Relaxed structures: amorphous SiO2/HfO2 with an oxide layer of 75% Be and 25% La

Each slab has the added oxide between SiO2 below and HfO2 above. Learned potentials melted, quenched and relaxed it. DFT then relaxed only its middle, for up to 12 steps.

A slab (Be6Hf24La2O105Si24), relaxed in r2SCAN:
161
Lattice="10.5 0 0 0 10.5 0 0 0 28" pbc="T T F"
O 9.89 1.242 5.436
O 2.17 0.05 5.477
O 4.675 0.869 5.502
O 7.197 1.579 5.679
O 4.207 8.718 5.838
O 5.341 3.475 5.957
Si 0.76 0.581 6.129
Si 3.661 10.243 6.106
Si 5.706 1.906 6.222
O 4.379 6.017 6.216
O 2.787 3.875 6.318
Si 8.631 1.666 6.429
Si 4.265 4.461 6.671
Si 4.683 7.5 6.828
O 0.191 9.733 6.836
O 8.65 3.185 7.018
O 0.354 4.46 6.987
O 1.183 1.843 7.054
O 6.298 7.531 7.09
Si 1.56 3.396 7.266
O 8.454 5.859 7.393
Si 9.352 4.511 7.622
O 8.646 0.603 7.671
O 3.704 10.429 7.732
O 5.608 1.663 7.839
Si 7.62 7.162 7.977
O 8.622 8.437 7.974
Si 9.533 9.768 7.978
O 3.813 7.754 8.184
O 4.452 4.374 8.295
Si 4.726 0.668 8.762
O 2.054 3.38 8.811
O 9.582 4.357 9.218
O 2.26 5.87 9.15
Si 3.411 6.947 9.529
O 7.277 7.017 9.546
O 5.641 10.038 9.544
O 10.109 10.053 9.481
Si 4.827 4.565 9.849
O 3.95 1.536 9.914
Si 2.105 4.47 9.971
O 4.791 6.182 10.064
O 6.159 3.905 10.464
Si 9.789 4.871 10.705
O 3.514 4.138 10.752
O 2.941 7.587 10.888
O 0.857 4.524 10.977
O 9.553 6.432 10.952
Si 5.321 9.725 11.103
Si 10.096 10.021 11.125
O 3.638 9.838 11.22
Si 3.821 0.983 11.431
Hf 7.924 7.401 11.392
O 8.659 4.026 11.526
O 8.691 9.286 11.567
O 0.929 9.355 11.64
Be 2.327 8.758 11.72
Si 7.081 4.256 11.79
O 9.991 1.023 11.884
O 6.037 8.527 11.853
O 5.397 0.674 11.954
O 6.779 5.808 12.16
O 2.654 1.505 12.353
La 4.405 6.6 12.864
O 6.683 3.245 12.973
O 0.242 3.349 13.078
Si 10.12 1.889 13.236
O 2.413 5.111 13.207
O 2.732 8.348 13.246
O 10.224 5.832 13.549
Si 0.902 4.715 13.688
O 8.293 7.616 13.729
Si 2.446 1.465 13.993
O 8.678 1.871 14.048
La 7.13 9.736 14.049
Be 3.358 4.239 14.19
O 0.777 1.229 14.297
Si 7.187 2.638 14.392
Be 1.67 8.214 14.358
Be 3.589 9.077 14.41
O 3.005 2.82 14.508
O 4.68 4.963 14.499
Si 9.534 6.939 14.533
O 3.248 0.214 14.642
O 5.089 8.586 14.614
O 6.266 1.363 14.809
O 0.202 8.082 14.767
O 1.148 4.515 15.242
O 7.133 3.686 15.601
O 2.495 8.599 15.594
O 9.264 6.394 16.066
Be 2.807 10.068 16.123
O 6.697 6.636 16.349
Hf 5.524 4.916 16.418
O 6.702 9.865 16.398
O 9.45 10.058 16.383
O 4.165 6.565 16.538
Hf 0.09 1.344 16.645
O 4.662 2.987 16.564
O 9.553 3.12 16.558
Hf 5.428 1.103 16.791
Hf 5.46 8.193 16.785
O 1.506 10.494 16.835
Hf 0.625 8.564 16.91
O 1.168 6.604 17.007
O 4.094 10.023 17.04
Hf 0.533 4.633 17.064
O 1.538 2.649 17.199
O 7.122 1.404 17.866
Hf 8.166 6.53 17.86
Hf 8.211 3.149 18.029
O 7.07 4.762 17.994
Hf 8.2 9.974 17.974
Hf 3.293 3.14 18.086
Hf 2.903 6.597 18.099
O 7.104 8.245 18.22
O 2.051 8.504 18.345
O 9.657 1.229 18.439
O 1.995 4.763 18.421
O 4.473 4.832 18.392
O 9.645 8.301 18.353
O 9.557 4.87 18.486
Be 3.328 9.418 18.519
O 4.42 1.474 18.552
O 4.449 8.188 18.573
O 3.283 3.035 20.131
O 8.534 3.029 20.127
O 3.276 6.544 20.135
O 8.528 6.539 20.128
O 3.274 10.042 20.132
O 8.524 10.039 20.126
O 0.561 3.036 20.32
O 5.811 3.037 20.319
O 0.554 6.538 20.326
O 5.803 6.539 20.329
O 0.552 10.039 20.326
O 5.802 10.038 20.328
Hf 4.69 1.289 20.615
Hf 9.94 1.288 20.612
Hf 4.694 4.786 20.616
Hf 9.945 4.784 20.61
Hf 4.687 8.29 20.62
Hf 9.939 8.289 20.612
Hf 2.027 3.036 21.714
Hf 7.278 3.033 21.71
Hf 2.025 6.539 21.717
Hf 7.278 6.536 21.713
Hf 2.023 10.04 21.716
Hf 7.275 10.037 21.712
O 0.876 1.292 22.141
O 3.318 1.289 22.089
O 6.128 1.29 22.14
O 8.568 1.283 22.085
O 0.881 4.786 22.14
O 3.322 4.787 22.085
O 6.134 4.785 22.14
O 8.573 4.783 22.079
O 0.876 8.289 22.14
O 3.317 8.294 22.092
O 6.129 8.288 22.143
O 8.569 8.289 22.083

A slab (Be6Hf24La2O105Si24), relaxed in r2SCAN:
161
Lattice="10.5 0 0 0 10.5 0 0 0 28" pbc="T T F"
O 2.688 8.373 5.303
O 5.634 8.903 5.343
O 8.114 7.74 5.4
O 8.917 5.226 5.635
O 0.233 7.231 5.625
O 9.83 2.774 5.848
O 2.514 5.866 5.973
Si 4.132 8.754 6.005
O 1.936 1.716 6.124
O 7.098 3.295 6.052
Si 9.237 6.753 6.063
Si 7.04 8.724 6.147
Si 1.753 7.309 6.151
O 4.581 2.198 6.313
Si 8.638 3.799 6.349
O 4.945 4.82 6.294
O 7.721 10.191 6.366
O 3.812 10.216 6.613
O 10.269 0.332 6.719
Si 0.407 1.832 6.675
Si 5.612 3.394 6.717
Si 3.354 1.25 6.824
Si 3.883 5.871 6.868
O 4.424 7.41 6.893
Si 8.854 0.055 7.479
O 9.16 6.843 7.686
O 6.888 8.104 7.669
O 1.863 7.658 7.77
O 8.757 3.938 7.976
O 0.353 2.418 8.213
O 8.46 1.379 8.329
O 5.71 3.415 8.321
O 3.043 1.366 8.393
O 3.432 5.638 8.423
Si 8.254 7.881 8.541
O 9.001 9.326 8.523
Si 9.342 2.672 8.807
Si 2.546 6.866 9.048
Si 3.522 1.052 9.874
O 3.183 8.086 9.929
Si 5.551 3.167 9.965
O 7.684 7.507 9.996
O 4.825 0.038 10.091
O 1.602 6.066 10.071
O 4.024 2.592 10.248
O 6.482 1.896 10.411
O 9.382 2.86 10.376
O 2.372 0.132 10.602
O 9.702 6.226 10.773
O 0.82 8.451 11.004
Si 2.447 9.05 11.022
O 5.974 4.304 11.08
Si 0.663 6.733 11.178
Si 5.732 0.725 11.26
Si 8.414 7.037 11.342
Si 9.509 2.203 11.83
O 10.162 0.711 11.972
Be 10.237 9.255 12.09
O 6.795 10.447 12.207
O 4.618 1.217 12.338
O 7.622 6.028 12.328
O 9.053 8.207 12.254
O 8.058 2.178 12.537
O 2.896 8.749 12.524
Si 6.293 5.039 12.569
O 10.316 3.306 12.729
O 1.029 6.342 12.686
O 2.289 2.572 12.779
O 5.029 5.999 12.851
Si 7.507 0.905 13.345
Si 3.672 1.952 13.411
O 0.448 9.417 13.5
Be 10.373 0.376 13.585
Si 1.015 2.906 13.723
Be 1.855 8.819 13.657
O 6.722 4.209 13.936
La 3.172 5.891 13.946
O 8.773 0.147 14.004
O 4.396 3.236 14.023
La 9.812 6.723 14.376
O 3.239 0.828 14.495
O 0.643 1.504 14.519
Be 5.878 3.008 14.494
O 6.558 1.434 14.556
O 1.281 4.155 14.748
O 1.914 7.818 14.828
O 8.278 8.243 15.172
Be 8.655 9.695 15.169
Hf 2.087 0.925 16.06
O 5.737 2.905 16.373
O 3.061 5.97 16.447
O 8.366 6.028 16.446
O 5.789 6.219 16.425
O 3.037 2.806 16.453
O 8.247 2.845 16.523
O 0.502 6.291 16.481
O 8.575 10.373 16.518
O 3.186 9.692 16.608
O 6.053 9.669 16.593
O 0.697 9.907 16.635
Hf 6.879 1.114 16.739
Hf 6.975 7.839 16.746
Hf 1.627 4.415 16.839
Hf 1.727 8.109 16.824
Hf 6.942 4.504 16.86
O 0.759 2.434 17.116
Hf 4.287 2.805 17.997
Hf 4.317 6.197 18.031
O 5.309 1.039 18.12
Hf 9.425 2.726 18.115
Hf 9.603 6.265 18.058
Hf 4.501 9.635 18.064
Hf 9.682 9.834 18.108
O 0.112 4.501 18.232
O 5.449 4.502 18.306
O 5.477 7.882 18.288
O 0.192 8.029 18.256
Be 1.277 1.707 18.422
O 8.174 8.008 18.373
O 7.993 1.12 18.54
O 2.698 1.171 18.475
O 2.864 4.448 18.526
O 8.106 4.505 18.548
O 2.949 7.896 18.476
O 0.032 0.996 18.847
O 4.006 2.744 20.184
O 9.257 2.736 20.186
O 4.012 6.236 20.184
O 9.261 6.239 20.183
O 4.011 9.734 20.186
O 9.26 9.736 20.185
O 1.481 2.737 20.381
O 6.731 2.738 20.38
O 1.487 6.239 20.375
O 6.736 6.239 20.383
O 1.485 9.738 20.381
O 6.735 9.736 20.377
Hf 2.597 0.988 20.67
Hf 7.849 0.988 20.67
Hf 2.6 4.488 20.668
Hf 7.848 4.488 20.669
Hf 2.604 7.989 20.669
Hf 7.853 7.988 20.67
Hf 0.011 2.736 21.769
Hf 5.261 2.738 21.767
Hf 0.018 6.237 21.765
Hf 5.266 6.237 21.769
Hf 0.015 9.735 21.769
Hf 5.268 9.736 21.768
O 3.971 0.993 22.138
O 9.22 0.988 22.142
O 3.968 4.491 22.144
O 9.221 4.49 22.14
O 3.977 7.987 22.143
O 9.227 7.989 22.143
O 1.161 0.986 22.197
O 6.411 0.986 22.193
O 1.162 4.488 22.191
O 6.41 4.486 22.194
O 1.168 7.986 22.192
O 6.418 7.989 22.195

A slab (Be6Hf24La2O105Si24), relaxed in r2SCAN:
161
Lattice="10.5 0 0 0 10.5 0 0 0 28" pbc="T T F"
O 8.064 9.692 5.11
O 6.904 7.275 5.351
O 8.141 2.042 5.551
O 1.685 6.778 5.621
O 9.667 7.594 5.625
O 1.143 9.414 5.615
O 4.306 6.373 5.747
Si 8.178 8.204 5.815
O 1.596 1.596 5.929
O 2.412 4.269 5.989
Si 8.206 0.493 6.105
Si 0.683 7.931 6.149
O 10.346 3.455 6.304
Si 2.838 5.842 6.275
Si 5.647 7.048 6.403
Si 0.858 0.258 6.497
O 9.749 0.4 6.619
Si 1.409 3.101 6.562
Si 8.802 3.103 6.628
O 8.108 4.556 6.803
O 5.395 8.51 7.133
O 6.993 0.261 7.2
O 7.948 8.412 7.436
O 6.148 6.028 7.552
O 0.767 7.976 7.779
O 2.857 6.079 7.869
Si 6.639 9.309 7.868
O 8.52 2.298 8.024
O 1.36 10.481 8.02
O 1.627 2.932 8.149
Si 7.375 5.182 8.12
Si 0.899 9.18 8.87
O 6.852 3.969 9.054
O 3.961 4.141 9.05
O 8.384 6.032 9.096
Si 7.749 2.657 9.378
Si 2.635 3.212 9.424
Si 3.048 5.484 9.371
O 6.353 9.42 9.434
O 9.884 9.425 9.499
O 6.753 1.496 9.819
O 1.849 4.546 10.039
O 1.885 8.922 10.086
O 3.206 2.015 10.344
Si 6.552 0.09 10.542
O 8.881 2.859 10.506
O 3.411 6.56 10.532
Si 8.126 6.303 10.668
O 6.512 6.514 10.875
Si 9.29 9.224 10.996
O 8.885 7.645 11.209
O 7.947 10.134 11.317
O 5.17 0.276 11.363
Si 1.68 9.391 11.638
Si 3.811 1.191 11.655
O 8.483 5.104 11.696
O 2.559 0.182 11.898
O 0.079 9.602 11.94
Si 8.786 3.506 11.987
Si 3.062 6.797 12.126
Si 5.914 6.206 12.339
O 2.196 8.118 12.463
O 10.221 3.454 12.709
O 5.573 4.721 12.727
O 4.604 7.203 12.708
O 7.666 2.692 12.84
O 4.061 2.021 13.009
O 2.52 5.614 12.991
O 6.791 7.079 13.432
Be 8.222 7.524 13.64
O 8.766 8.898 13.906
Be 2.815 1.685 14.037
Be 5.486 7.809 14.007
Hf 6.184 3.357 14.141
Si 0.313 3.026 14.166
O 1.913 2.99 14.155
O 9.391 6.64 14.206
Be 10.037 8.171 14.404
O 2.477 0.402 14.657
O 10.075 1.744 14.712
La 8.312 0.475 14.759
O 7.731 4.545 14.8
O 6.233 1.591 15.139
O 10.442 4.388 15.142
La 2.771 5.076 15.17
Si 9.062 5.352 15.157
O 5.317 8.337 15.324
O 0.643 8.696 15.256
Be 1.826 9.874 15.435
O 4.907 4.108 15.559
O 9.192 5.855 16.696
O 1.968 3.623 16.914
O 7.403 10.326 16.892
O 4.119 6.363 16.983
O 2.145 9.612 16.979
O 1.371 6.424 17.106
O 6.69 6.392 17.126
Hf 5.854 1.157 17.181
O 6.786 3.057 17.301
Hf 5.381 8.028 17.28
Hf 0.477 8.438 17.347
Hf 5.553 4.748 17.43
Hf 0.198 4.571 17.499
O 4.81 9.96 17.46
O 10.079 10.278 17.507
O 9.946 2.697 17.555
Be 10.454 1.206 18.231
O 4.051 1.606 18.197
O 9.281 8.046 18.425
Hf 2.697 2.963 18.635
Hf 2.801 6.434 18.619
Hf 8.062 6.429 18.628
Hf 3.126 10.041 18.603
O 4.001 4.569 18.712
Hf 8.326 9.975 18.667
Hf 8.246 2.909 18.756
O 3.966 8.112 18.817
O 1.484 1.227 18.987
O 9.257 4.756 18.952
O 6.792 8.245 18.988
O 6.759 1.147 19.055
O 1.496 8.225 19.093
O 1.435 4.734 19.153
O 6.728 4.782 19.15
O 9.255 1.19 19.297
O 2.628 2.971 20.755
O 7.884 2.967 20.763
O 2.632 6.466 20.755
O 7.883 6.461 20.76
O 2.628 9.964 20.754
O 7.877 9.97 20.762
O 5.353 2.967 20.948
O 0.098 9.967 20.947
O 0.104 2.971 20.959
O 0.105 6.47 20.952
O 5.356 6.467 20.957
O 5.352 9.97 20.957
Hf 1.214 1.217 21.235
Hf 6.468 1.219 21.246
Hf 1.219 4.721 21.24
Hf 6.47 4.716 21.243
Hf 1.218 8.22 21.237
Hf 6.466 8.218 21.243
Hf 3.88 2.966 22.339
Hf 9.132 2.968 22.35
Hf 3.88 6.466 22.343
Hf 9.133 6.467 22.345
Hf 3.877 9.967 22.342
Hf 9.132 9.966 22.344
O 2.581 1.217 22.708
O 7.834 1.221 22.722
O 2.583 4.722 22.718
O 7.835 4.717 22.721
O 2.585 8.219 22.712
O 7.837 8.217 22.713
O 5.022 1.221 22.767
O 10.276 1.213 22.763
O 5.025 4.713 22.762
O 10.278 4.722 22.768
O 5.026 8.216 22.767
O 10.279 8.22 22.765

A slab (Be6Hf24La2O105Si24), relaxed in r2SCAN:
161
Lattice="10.5 0 0 0 10.5 0 0 0 28" pbc="T T F"
O 3.106 8.949 5.2
O 0.48 10.253 5.229
O 5.95 8.423 5.351
O 4.925 0.256 5.68
O 8.492 9.428 5.787
O 8.967 1.576 5.929
Si 4.584 9.181 5.877
Si 1.683 9.349 5.923
O 7.892 6.78 6.026
Si 9.61 0.079 6.107
Si 7.364 8.308 6.195
O 0.907 7.991 6.316
O 6.48 2.259 6.443
O 8.209 4.13 6.619
O 10.202 5.732 6.738
Si 5.309 1.259 6.884
Si 8.014 2.541 6.851
Si 8.597 5.654 6.97
O 2.145 10.183 7.235
O 3.987 2.076 7.253
Si 0.682 6.831 7.394
O 4.511 8.769 7.472
O 10.131 0.107 7.665
O 2.105 6.207 7.766
O 7.072 8.589 7.778
O 5.833 0.377 8.147
Si 1.116 0.447 8.228
O 1.533 2.036 8.213
O 8.243 2.182 8.423
Si 5.747 9.278 8.417
Si 3.064 2.583 8.451
O 3.358 4.165 8.519
O 8.265 6.064 8.52
O 0.012 7.313 8.799
Si 2.675 5.5 9.086
Si 9.117 7 9.578
O 1.361 10.234 9.605
O 3.522 1.928 9.851
O 3.607 6.49 9.935
Si 8.366 2.02 10.028
O 5.643 8.96 10.027
O 1.543 4.94 10.137
O 8.75 8.508 10.052
O 9.101 0.604 10.158
O 6.939 2.119 10.832
O 9.295 3.138 10.776
O 9.1 6.111 10.944
Si 1.552 9.84 11.123
Si 9.116 9.755 11.052
O 2.259 8.397 11.247
Si 3.286 1.845 11.436
Si 3.187 7.115 11.373
Si 5.871 8.45 11.567
Si 1.754 4.625 11.719
O 0.097 9.643 11.746
O 2.498 0.47 11.775
O 6.971 7.288 11.766
O 2.707 3.313 11.95
O 4.699 1.657 12.148
O 4.562 7.517 12.058
O 8.018 9.884 12.138
Si 6.201 2.202 12.278
Si 9.921 3.124 12.281
O 2.452 5.99 12.314
Si 8.336 6.601 12.307
O 0.419 1.918 12.479
O 0.33 4.504 12.471
O 6.059 3.728 12.897
O 5.808 9.385 12.879
O 9.35 7.609 13.064
Be 7.121 10.192 13.328
O 6.914 1.32 13.441
O 8.779 3.097 13.445
O 7.946 5.565 13.479
Be 7.502 4.098 13.717
Be 0.782 1.31 13.8
Be 4.95 4.081 14.005
O 2.318 1.114 14.338
O 4.495 5.404 14.646
La 5.338 7.698 14.552
La 0.04 7.013 14.655
O 10.223 0.907 14.774
Be 2.76 2.579 14.855
O 3.847 9.351 14.897
O 7.713 9.984 14.851
Hf 8.404 1.562 14.968
O 4.341 2.95 15.016
O 1.272 9.117 15.121
Si 2.557 10.19 15.147
O 7.019 3.51 15.206
O 1.595 3.521 15.26
Be 5.792 2.56 15.749
O 6.541 1.207 16.393
O 9.34 8.358 16.454
O 9.239 3.079 16.588
Hf 4.119 4.726 16.576
O 9.619 5.642 16.574
O 2.293 5.856 16.614
O 5.949 8.508 16.626
O 2.24 0.258 16.698
O 5.995 5.84 16.743
Hf 7.571 9.586 16.842
O 9.184 0.464 16.901
Hf 0.797 4.228 16.917
Hf 0.332 9.773 16.853
Hf 7.577 4.335 17.091
O 5.581 3.363 17.241
O 2.873 3.293 17.47
O 0.78 8.165 18.04
Hf 9.431 6.964 18.183
Hf 5.815 7.204 18.236
Hf 2.342 1.581 18.281
Hf 5.994 1.674 18.316
Hf 9.342 1.853 18.319
Hf 2.452 6.976 18.33
O 4.014 8.137 18.325
O 0.601 2.839 18.365
O 7.721 8.128 18.4
O 7.651 2.956 18.598
O 4.135 5.596 18.622
O 7.496 0.327 18.718
O 0.585 0.352 18.687
O 4.184 0.814 18.697
O 0.65 5.622 18.734
O 7.823 5.613 18.679
O 2.395 1.548 20.376
O 5.896 1.548 20.38
O 9.396 1.549 20.379
O 2.397 6.8 20.385
O 5.896 6.796 20.382
O 9.4 6.8 20.382
O 2.4 4.273 20.575
O 5.898 4.269 20.576
O 9.399 4.273 20.579
O 2.399 9.521 20.578
O 5.899 9.519 20.574
O 9.398 9.521 20.576
Hf 0.647 0.136 20.86
Hf 4.15 0.134 20.859
Hf 7.65 0.136 20.863
Hf 0.649 5.388 20.867
Hf 4.149 5.387 20.865
Hf 7.649 5.385 20.864
Hf 2.399 2.798 21.962
Hf 5.898 2.797 21.965
Hf 9.399 2.798 21.965
Hf 5.898 8.049 21.966
Hf 9.398 8.049 21.967
Hf 2.397 8.05 21.97
O 0.648 1.503 22.332
O 4.148 1.502 22.33
O 7.649 1.502 22.337
O 0.647 6.754 22.341
O 4.15 6.753 22.338
O 7.649 6.753 22.335
O 0.651 3.943 22.389
O 4.148 3.944 22.39
O 7.647 3.943 22.391
O 0.648 9.197 22.389
O 4.149 9.195 22.39
O 7.647 9.194 22.39

A slab (Be6Hf24La2O105Si24), relaxed in r2SCAN:
161
Lattice="10.5 0 0 0 10.5 0 0 0 28" pbc="T T F"
O 5.563 3.87 5.216
O 8.309 4.967 5.231
O 2.836 3.386 5.451
O 0.028 6.51 5.49
O 0.514 9.245 5.606
O 0.252 3.848 5.714
O 1.137 1.319 5.908
Si 7.028 4.199 5.918
Si 9.777 5.136 5.952
O 6.629 0.207 6.111
O 9.182 0.542 6.13
O 7.637 2.713 6.127
Si 4.324 3.213 6.093
O 4.456 1.588 6.221
Si 1.472 2.885 6.187
Si 0.607 7.782 6.32
O 4.326 9.26 6.27
Si 0.201 0.11 6.441
Si 7.81 1.194 6.626
O 2.194 7.564 6.638
Si 5.103 0.162 6.663
O 6.644 5.121 7.213
Si 3.623 8.075 7.209
O 4.559 6.758 7.422
O 4.365 4.037 7.515
O 9.522 5.233 7.54
O 10.154 7.907 7.643
O 1.792 2.909 7.779
Si 5.218 5.362 7.981
O 0.399 10.289 8.063
O 7.838 1.337 8.228
O 5.194 0.178 8.27
O 3.38 8.829 8.634
Si 10.381 8.952 8.876
Si 9.469 4.849 9.086
O 8.181 3.901 9.239
Si 1.569 3.149 9.329
Si 4.68 9.581 9.337
O 8.823 9.159 9.432
Si 7.85 2.34 9.481
O 0.186 3.912 9.53
O 5.367 5.558 9.631
O 6.011 8.629 9.578
O 2.729 4.137 9.891
O 6.327 2.432 10.026
O 9.532 6.164 10.015
O 0.744 8.239 10.021
Si 7.448 9.02 10.298
O 1.514 1.88 10.353
O 8.85 1.734 10.621
O 4.075 10.273 10.64
Si 0.154 6.965 10.903
O 7.073 10.437 10.97
O 1.386 5.974 11.232
Si 2.43 4.786 11.348
Si 5.309 5.557 11.267
O 7.737 8.017 11.517
Si 6.022 2.705 11.581
Si 8.099 0.881 11.809
O 4.569 2.11 11.88
O 6.094 4.284 11.885
O 3.806 5.421 11.878
Si 4.052 0.569 12.033
Si 1.557 2.02 11.981
O 10.071 7.5 12.247
O 1.979 3.567 12.34
O 5.787 6.747 12.281
O 2.537 0.856 12.533
O 7.114 1.976 12.527
O 8.908 0.004 12.836
O 0.244 1.692 12.854
Si 7.168 7.468 12.915
O 4.811 10.233 13.136
Be 10.312 0.212 13.355
Be 10.462 8.121 13.504
O 9.721 4.081 13.681
O 7.945 6.306 13.726
O 0.625 9.488 13.82
Be 10.023 2.648 13.905
O 6.697 8.501 14.092
O 3.45 7.526 14.64
O 0.325 7.139 14.684
La 5.016 5.998 14.754
Hf 5.914 10.362 14.761
Hf 9.52 5.566 14.859
O 7.217 1.23 15.114
Hf 1.873 8.479 15.137
O 9.931 1.911 15.235
O 4.438 1.333 15.372
Be 2.918 1.096 15.495
Be 2.181 3.936 15.569
O 3.535 4.527 15.843
O 2.206 2.418 16.011
O 0.91 4.614 16.032
O 2.426 10.249 15.982
O 8.434 6.402 16.446
Hf 7.525 2.578 16.48
O 5.985 4.015 16.461
O 8.994 4.051 16.494
O 5.917 9.459 16.587
Hf 0.163 2.662 16.871
Hf 4.301 2.761 16.915
O 5.583 6.709 16.929
O 9.266 8.866 17.025
O 1.656 8.096 17.088
Hf 7.342 7.911 17.186
O 6.03 1.761 17.637
O 8.808 1.711 17.71
Be 0.103 8.084 17.683
O 0.664 0.958 17.909
La 2.017 5.714 17.97
O 3.647 1.112 18.064
Hf 2.2 10.097 18.059
Hf 9.054 5.293 18.226
Hf 5.891 5.216 18.258
O 10.48 6.66 18.271
Hf 9.334 10.421 18.309
Hf 5.425 10.468 18.294
O 0.264 3.986 18.625
O 4.092 4.127 18.561
O 7.425 3.995 18.718
O 7.422 6.631 18.737
O 3.914 9.134 18.741
O 7.358 9.477 18.708
O 0.424 9.181 18.837
O 2.154 5.17 20.393
O 5.653 5.169 20.393
O 9.156 5.175 20.4
O 2.145 10.42 20.38
O 5.65 10.418 20.379
O 9.149 10.421 20.381
O 2.149 2.643 20.585
O 5.652 2.642 20.582
O 9.152 2.647 20.588
O 2.154 7.89 20.577
O 5.652 7.888 20.578
O 9.153 7.893 20.586
Hf 0.402 3.761 20.881
Hf 3.902 3.758 20.874
Hf 7.402 3.761 20.879
Hf 0.404 9.009 20.862
Hf 3.903 9.007 20.86
Hf 7.401 9.006 20.864
Hf 2.149 1.168 21.968
Hf 5.65 1.168 21.967
Hf 9.149 1.168 21.969
Hf 2.155 6.424 21.975
Hf 5.653 6.422 21.976
Hf 9.155 6.425 21.982
O 3.905 5.127 22.348
O 0.397 10.374 22.337
O 3.9 10.375 22.331
O 7.399 10.374 22.336
O 0.4 2.315 22.403
O 3.9 2.316 22.397
O 7.399 2.316 22.401
O 0.41 5.128 22.357
O 7.403 5.127 22.354
O 0.407 7.571 22.396
O 3.903 7.572 22.396
O 7.401 7.57 22.397

A slab (Be6Hf24La2O105Si24), relaxed in r2SCAN:
161
Lattice="10.5 0 0 0 10.5 0 0 0 28" pbc="T T F"
O 8.124 0.929 5.227
O 9.106 3.44 5.428
O 7.974 6.078 5.371
O 7.489 8.835 5.444
O 5.513 0.102 5.54
O 0.269 1.223 5.499
Si 9.298 1.867 5.865
Si 7.098 10.354 5.889
O 2.879 0.58 6.039
O 4.642 2.486 6.132
Si 8.251 4.642 6.15
Si 7.268 7.373 6.125
O 5.643 7.14 6.164
O 6.774 4.021 6.35
O 1.047 9.253 6.304
Si 1.318 0.357 6.42
Si 4.408 0.924 6.424
O 4.247 4.987 6.387
O 2.831 7.26 6.483
Si 5.257 3.793 6.818
Si 4.265 6.544 6.807
Si 1.547 7.996 7.21
O 7.22 0.104 7.501
O 9.171 1.807 7.486
O 9.016 5.047 7.539
O 0.276 7.023 7.493
O 8.074 7.434 7.558
O 4.71 0.629 8.014
O 1.049 0.831 7.957
Si 9.333 6.546 8.113
O 5.75 8.758 8.317
O 5.366 3.629 8.431
O 4.401 6.579 8.429
Si 10.263 1.562 8.638
O 2.059 8.61 8.618
Si 6.03 10.327 8.555
O 2.837 3.448 8.991
O 0.253 2.935 9.299
Si 5.077 7.684 9.396
Si 4.305 3.713 9.639
O 9.537 6.655 9.701
O 9.646 0.643 9.832
O 6.404 0.215 10.079
Si 1.592 3.359 10.07
Si 2.385 8.686 10.164
O 3.987 8.443 10.336
O 4.266 5.089 10.505
O 6.076 6.947 10.471
O 1.888 10.086 10.66
O 4.685 2.632 10.819
O 1.213 4.723 10.843
O 1.521 7.45 10.775
Si 10.413 7.324 10.894
O 9.851 8.803 11.115
O 2.091 2.33 11.22
Si 9.708 10.381 11.244
O 6.652 4.382 11.306
Si 5.609 5.596 11.307
Be 2.001 0.769 11.548
Be 6.081 3.006 11.494
Si 6.74 0.363 11.652
Be 3.554 2.402 12.009
O 8.259 10.451 11.988
O 10.199 6.397 12.204
O 0.294 0.622 12.269
O 6.592 1.823 12.31
Si 0.685 5.098 12.325
O 3.382 0.765 12.403
O 5.772 9.874 12.563
O 5.179 5.89 12.859
O 10.375 3.961 13.094
O 1.994 5.529 13.208
Si 4.291 10.245 13.246
O 3.792 3.331 13.318
Be 4.221 4.847 13.566
O 3.681 8.822 13.662
Si 0.255 0.739 13.932
O 9.389 1.54 14.363
O 1.467 1.738 14.415
La 6.171 7.756 14.528
O 0.277 9.73 14.456
O 4.675 0.635 14.552
Si 2.171 5.737 14.813
La 6.948 1.371 14.966
Hf 10.34 3.318 14.972
O 3.767 5.472 15.013
Be 3.037 8.338 14.971
Hf 3.551 2.27 15.133
O 1.787 7.326 15.083
O 8.528 7.326 15.152
O 5.412 3.041 15.497
Hf 10.317 8.109 15.524
O 1.248 4.676 15.591
O 6.915 9.625 15.852
O 6.224 6.162 16.017
O 9.14 4.356 16.162
O 3.84 8.624 16.22
O 0.18 2.285 16.722
O 3.216 3.455 16.757
O 3.376 0.91 16.905
Hf 5.002 4.676 16.89
Hf 8.091 6.088 16.931
O 10.357 6.507 16.873
O 0.017 9.082 17.227
O 7.077 1.31 17.297
O 6.914 4.489 17.686
Hf 3.404 9.563 17.837
Hf 7.137 9.701 17.825
Hf 0.036 4.275 17.92
O 7.955 7.886 17.898
O 4.231 5.845 18.233
Hf 10.438 1.208 18.34
Hf 3.161 2.269 18.385
Hf 0.258 7.475 18.526
O 2.235 7.972 18.478
Hf 7.079 2.742 18.616
O 5.033 3.029 18.616
O 9.123 2.862 18.674
O 5.221 9.92 18.672
O 8.768 0.048 18.821
O 1.79 0.27 18.799
O 1.335 2.922 18.807
O 9.122 5.52 18.762
O 1.509 5.63 18.811
Be 2.982 6.535 18.803
O 3.44 1.445 20.442
O 6.94 1.445 20.444
O 10.44 1.438 20.445
O 3.44 6.696 20.447
O 6.939 6.697 20.449
O 10.444 6.688 20.449
O 3.441 4.17 20.643
O 6.944 4.171 20.637
O 10.442 4.162 20.64
O 3.441 9.418 20.644
O 6.94 9.419 20.643
O 10.44 9.412 20.631
Hf 1.689 0.032 20.924
Hf 5.19 0.035 20.93
Hf 8.691 0.034 20.925
Hf 1.69 5.283 20.932
Hf 5.192 5.287 20.928
Hf 8.694 5.285 20.931
Hf 3.439 2.697 22.028
Hf 6.941 2.701 22.026
Hf 10.44 2.694 22.03
Hf 3.44 7.947 22.033
Hf 10.441 7.949 22.029
Hf 6.94 7.95 22.034
O 1.689 1.402 22.396
O 5.188 1.407 22.399
O 8.689 1.404 22.397
O 1.693 6.655 22.403
O 5.189 6.656 22.402
O 8.691 6.656 22.402
O 1.688 3.844 22.46
O 5.193 3.847 22.452
O 8.691 3.846 22.457
O 1.685 9.097 22.455
O 5.191 9.098 22.461
O 8.694 9.099 22.453
